Relaxed structures: Pm-3m RuAl(100) on P63/mmc InSe(0001)

5 cells of RuAl(100) on 3 of InSe(0001), with [011] along [11-20]; the film is strained by −0.7% and −4.4% in the plane and +3.0% along its normal. The learned potential PET-MAD placed the film on the substrate, for up to three pairs of terminations. DFT then relaxed up to 6 Å on each side of the interface, with the rest of the substrate held and the rest of the film rigid, and the same atoms of each slab alone.

The strained slab of Pm-3m RuAl(100) alone (20 Al and 20 Ru atoms), relaxed in r2SCAN+rVV10:
40
Lattice="4.0256 0 0 -2.0128 10.4589 0 0 0 24" pbc="T T F"
Ru 2.563 1.75 6.808
Ru 0.599 3.787 6.807
Ru 2.872 5.836 6.8
Ru 0.427 7.995 6.792
Ru -1.169 10.046 6.796
Al 0.609 1.699 8.283
Al 2.644 3.783 8.3
Al 0.753 5.875 8.283
Al -1.469 7.963 8.273
Al 0.744 10.098 8.275
Ru 2.65 1.702 9.785
Ru 0.646 3.791 9.789
Ru 2.708 5.884 9.775
Ru 0.611 7.98 9.768
Ru -1.323 10.06 9.773
Al 0.647 1.695 11.309
Al 2.664 3.793 11.313
Al 0.674 5.888 11.306
Al -1.378 7.973 11.306
Al 0.672 10.069 11.306
Ru 2.669 1.7 12.822
Ru 0.656 3.792 12.822
Ru 2.669 5.883 12.822
Ru 0.656 7.975 12.822
Ru -1.357 10.067 12.822
Al 0.656 1.7 14.319
Al 2.668 3.792 14.319
Al 0.656 5.883 14.319
Al -1.357 7.975 14.319
Al 0.655 10.067 14.319
Ru 2.667 1.697 15.872
Ru 0.655 3.789 15.872
Ru 2.668 5.881 15.872
Ru 0.655 7.973 15.872
Ru -1.358 10.064 15.872
Al 0.655 1.7 17.213
Al 2.668 3.792 17.213
Al 0.655 5.884 17.213
Al -1.357 7.975 17.213
Al 0.655 10.067 17.213

The interface (20 Al, 18 In, 20 Ru and 18 Se atoms), relaxed in r2SCAN+rVV10:
76
Lattice="4.0256 0 0 -2.0128 10.4589 0 0 0 50.4" pbc="T T F"
Se 0.006 2.33 7.515
Se 2.019 5.816 7.515
Se 0.006 9.303 7.515
In 2.019 1.17 8.784
In 0.006 4.656 8.784
In 2.019 8.142 8.784
In 2.013 1.162 11.582
In 0 4.648 11.582
In 2.013 8.135 11.582
Se 0 2.324 12.849
Se 2.013 5.811 12.849
Se 0 9.297 12.849
Se 2.013 1.162 15.979
Se 0 4.648 15.979
Se 2.013 8.135 15.979
In 0 2.324 17.246
In 2.013 5.811 17.246
In 0 9.297 17.246
In 0 2.324 20.037
In 2.013 5.811 20.037
In 0 9.297 20.037
Se 2.013 1.162 21.305
Se 0 4.648 21.305
Se 2.013 8.135 21.305
Se 0 2.324 24.434
Se 2.013 5.811 24.434
Se 0 9.297 24.434
In 2 1.194 25.736
In 0 4.637 25.666
In 2.012 8.14 25.684
In 0.117 4.493 28.439
In 2.094 8.12 28.479
In 2.237 1.005 28.571
Se 2.125 5.724 29.725
Se 0.198 2.322 29.96
Se 0.077 9.04 30
Al 2.117 5.716 32.385
Al 0.099 7.851 32.448
Al 0.111 3.567 32.461
Al 2.114 1.508 32.611
Al 2.112 9.923 32.599
Ru 2.12 3.634 33.821
Ru 0.104 5.711 33.777
Ru 2.114 7.798 33.819
Ru 0.102 1.527 33.946
Ru 0.1 9.9 33.946
Al 0.105 3.645 35.398
Al 2.116 5.719 35.369
Al 0.101 7.783 35.394
Al 2.115 1.558 35.459
Al 2.114 9.873 35.457
Ru 0.103 5.716 36.945
Ru 0.103 1.539 36.977
Ru 2.116 3.644 36.956
Ru 2.115 7.791 36.957
Ru 0.102 9.893 36.976
Al 2.115 1.534 38.475
Al 0.102 3.625 38.475
Al 2.115 5.717 38.475
Al 0.102 7.809 38.475
Al 2.115 9.901 38.475
Ru 0.103 1.533 39.994
Ru 2.116 3.625 39.994
Ru 0.103 5.717 39.994
Ru 2.116 7.809 39.994
Ru 0.103 9.9 39.994
Al 2.116 1.532 41.504
Al 0.104 3.624 41.504
Al 2.116 5.716 41.504
Al 0.104 7.808 41.504
Al 2.116 9.899 41.504
Ru 0.105 1.533 42.965
Ru 2.117 3.625 42.965
Ru 0.104 5.717 42.965
Ru 2.117 7.808 42.965
Ru 0.105 9.9 42.965

The strained slab of Pm-3m RuAl(100) alone (20 Al and 20 Ru atoms), relaxed in r2SCAN+rVV10:
40
Lattice="4.0256 0 0 -2.0128 10.4589 0 0 0 24" pbc="T T F"
Al 2.111 1.552 6.802
Al 0.098 3.644 6.802
Al 2.111 5.736 6.802
Al 0.098 7.827 6.802
Al 2.111 9.919 6.802
Ru 0.098 1.552 8.092
Ru 2.111 3.644 8.091
Ru 0.098 5.736 8.092
Ru 2.111 7.827 8.091
Ru 0.098 9.919 8.092
Al 2.111 1.552 9.659
Al 0.098 3.644 9.659
Al 2.111 5.736 9.659
Al 0.098 7.827 9.659
Al 2.111 9.919 9.659
Ru 0.098 1.552 11.192
Ru 2.111 3.644 11.192
Ru 0.098 5.736 11.192
Ru 2.111 7.827 11.192
Ru 0.098 9.919 11.192
Al 2.111 1.552 12.705
Al 0.098 3.644 12.705
Al 2.111 5.736 12.705
Al 0.098 7.827 12.705
Al 2.111 9.919 12.705
Ru 0.099 1.552 14.224
Ru 2.112 3.644 14.224
Ru 0.099 5.735 14.224
Ru 2.111 7.827 14.224
Ru 0.099 9.919 14.224
Al 2.112 1.551 15.735
Al 0.099 3.643 15.735
Al 2.112 5.734 15.735
Al 0.099 7.826 15.735
Al 2.112 9.918 15.735
Ru 0.1 1.552 17.195
Ru 2.113 3.643 17.195
Ru 0.1 5.735 17.195
Ru 2.113 7.827 17.195
Ru 0.1 9.919 17.195
